Relaxed structures: P21/c As2Se3(010) on F-43m ScPtSb(110)

1 cell of As2Se3(010) on 2 of ScPtSb(110), with [100] along [1-10]; the film is strained by +4.9% and +3.8% in the plane and −2.1% along its normal. The learned potential PET-MAD placed the film on the substrate, for up to three pairs of terminations. DFT then relaxed up to 6 Å on each side of the interface, with the rest of the substrate held and the rest of the film rigid, and the same atoms of each slab alone.

The interface (20 As, 20 Pt, 20 Sb, 20 Sc and 30 Se atoms), relaxed in r2SCAN+rVV10:
110
Lattice="4.482 0 0 0 12.6769 0 0 0 60.48" pbc="T T F"
Sb 2.244 6.236 7.832
Sb 2.244 12.575 7.832
Sc 2.244 3.084 8.112
Sc 2.244 9.422 8.112
Pt 0.001 1.497 8.195
Pt 0.001 7.836 8.195
Sc 0.001 6.318 10.245
Sc 0.001 12.657 10.245
Sb 0 3.183 10.264
Pt 2.238 4.739 10.261
Sb 0 9.521 10.264
Pt 2.238 11.078 10.261
Sb 2.241 0 12.496
Pt 0 1.585 12.496
Sc 2.241 3.169 12.496
Sb 2.241 6.338 12.496
Pt 0 7.923 12.496
Sc 2.241 9.508 12.496
Sc 0 0 14.737
Sb 0 3.169 14.737
Pt 2.241 4.754 14.737
Sc 0 6.338 14.737
Sb 0 9.508 14.737
Pt 2.241 11.092 14.737
Sb 2.241 0 16.978
Pt 0 1.585 16.978
Sc 2.241 3.169 16.978
Sb 2.241 6.338 16.978
Pt 0 7.923 16.978
Sc 2.241 9.508 16.978
Sc 0 0 19.219
Sb 0 3.169 19.219
Pt 2.241 4.754 19.219
Sc 0 6.338 19.219
Sb 0 9.508 19.219
Pt 2.241 11.092 19.219
Sb 2.241 0 21.46
Pt 0 1.585 21.46
Sc 2.241 3.169 21.46
Sb 2.241 6.338 21.46
Pt 0 7.923 21.46
Sc 2.241 9.508 21.46
Sb 4.48 3.178 23.696
Pt 2.241 4.756 23.711
Sc 0.002 6.327 23.719
Sb 4.478 9.496 23.698
Pt 2.238 11.096 23.667
Sc 4.479 12.675 23.696
Sb 2.235 0.039 25.871
Pt 4.472 1.607 25.92
Sc 2.227 9.443 25.889
Sc 2.225 3.201 25.967
Sb 2.24 6.321 26.002
Pt 4.471 7.866 25.955
Pt 2.206 11.057 27.905
Sb 4.448 9.626 28.077
Sc 4.465 0.046 28.238
Sb 4.439 3.221 28.171
Pt 2.229 4.781 28.234
Sc 0.011 6.458 28.38
Se 2.212 0.286 29.668
Se 1.82 7.712 30.042
As 1.816 3.225 30.258
As 3.333 6.132 31.08
Se 4.285 10.684 31.337
As 1.313 12.563 32.126
Se 1.927 4.615 32.234
Se 4.392 1.642 32.296
As 1.185 8.971 32.251
Se 4.102 7.364 33.08
Se 4.093 10.91 34.896
Se 4.092 4.021 35.136
As 2.521 9.217 35.748
As 2.486 5.672 35.923
Se 1.59 1.147 35.961
Se 3.832 7.486 36.941
As 0.242 12.005 36.972
As 0.278 2.883 37.149
Se 1.852 10.362 37.758
Se 1.853 4.574 37.997
Se 2.028 0.921 39.777
Se 2.033 7.8 40.014
As 3.601 2.613 40.621
As 3.638 6.16 40.814
Se 0.054 10.67 40.828
Se 2.293 4.341 41.823
As 1.4 12.487 41.845
As 1.364 8.945 42.026
Se 4.276 1.461 42.626
Se 4.274 7.26 42.887
Se 4.093 10.91 44.667
Se 4.092 4.021 44.907
As 2.521 9.217 45.52
Se 1.59 1.147 45.732
As 2.486 5.672 45.694
Se 3.832 7.486 46.712
As 0.242 12.005 46.744
As 0.278 2.883 46.921
Se 1.852 10.362 47.53
Se 1.853 4.574 47.769
Se 2.064 1.008 49.664
Se 2.053 7.885 49.789
As 3.646 2.699 50.519
As 3.66 6.232 50.604
Se 0.064 10.788 50.737
Se 2.33 4.432 51.655
As 1.425 12.592 51.72
As 1.401 8.991 51.818
Se 4.312 1.579 52.534
Se 4.281 7.342 52.645

The strained slab of P21/c As2Se3(010) alone (20 As and 30 Se atoms), relaxed in r2SCAN+rVV10:
50
Lattice="4.482 0 0 0 12.6769 0 0 0 35.84" pbc="T T F"
Se 2.013 0.898 6.623
Se 2.053 7.854 6.738
As 3.583 2.57 7.437
As 3.612 6.161 7.545
Se 0.052 10.687 7.603
Se 2.271 4.365 8.561
As 1.365 12.482 8.671
As 1.36 8.959 8.752
Se 4.253 1.47 9.463
Se 4.285 7.244 9.594
Se 4.054 10.839 11.477
Se 4.053 3.95 11.717
As 2.482 9.145 12.329
Se 1.55 1.075 12.542
As 2.447 5.6 12.504
Se 3.793 7.415 13.522
As 0.203 11.933 13.553
As 0.239 2.812 13.73
Se 1.812 10.29 14.339
Se 1.814 4.502 14.578
Se 1.989 0.849 16.358
Se 1.994 7.729 16.595
As 3.562 2.542 17.202
As 3.599 6.088 17.395
Se 0.015 10.598 17.409
Se 2.254 4.269 18.404
As 1.361 12.416 18.426
As 1.325 8.873 18.607
Se 4.237 1.389 19.207
Se 4.235 7.188 19.468
Se 4.054 10.839 21.248
Se 4.053 3.95 21.489
As 2.482 9.145 22.101
Se 1.55 1.075 22.314
As 2.447 5.6 22.275
Se 3.793 7.415 23.293
As 0.203 11.933 23.325
As 0.239 2.812 23.502
Se 1.812 10.29 24.111
Se 1.814 4.502 24.35
Se 2.025 0.936 26.245
Se 2.014 7.813 26.37
As 3.607 2.627 27.1
As 3.621 6.16 27.185
Se 0.024 10.716 27.318
Se 2.291 4.36 28.236
As 1.386 12.521 28.301
As 1.362 8.919 28.399
Se 4.273 1.507 29.115
Se 4.242 7.27 29.226
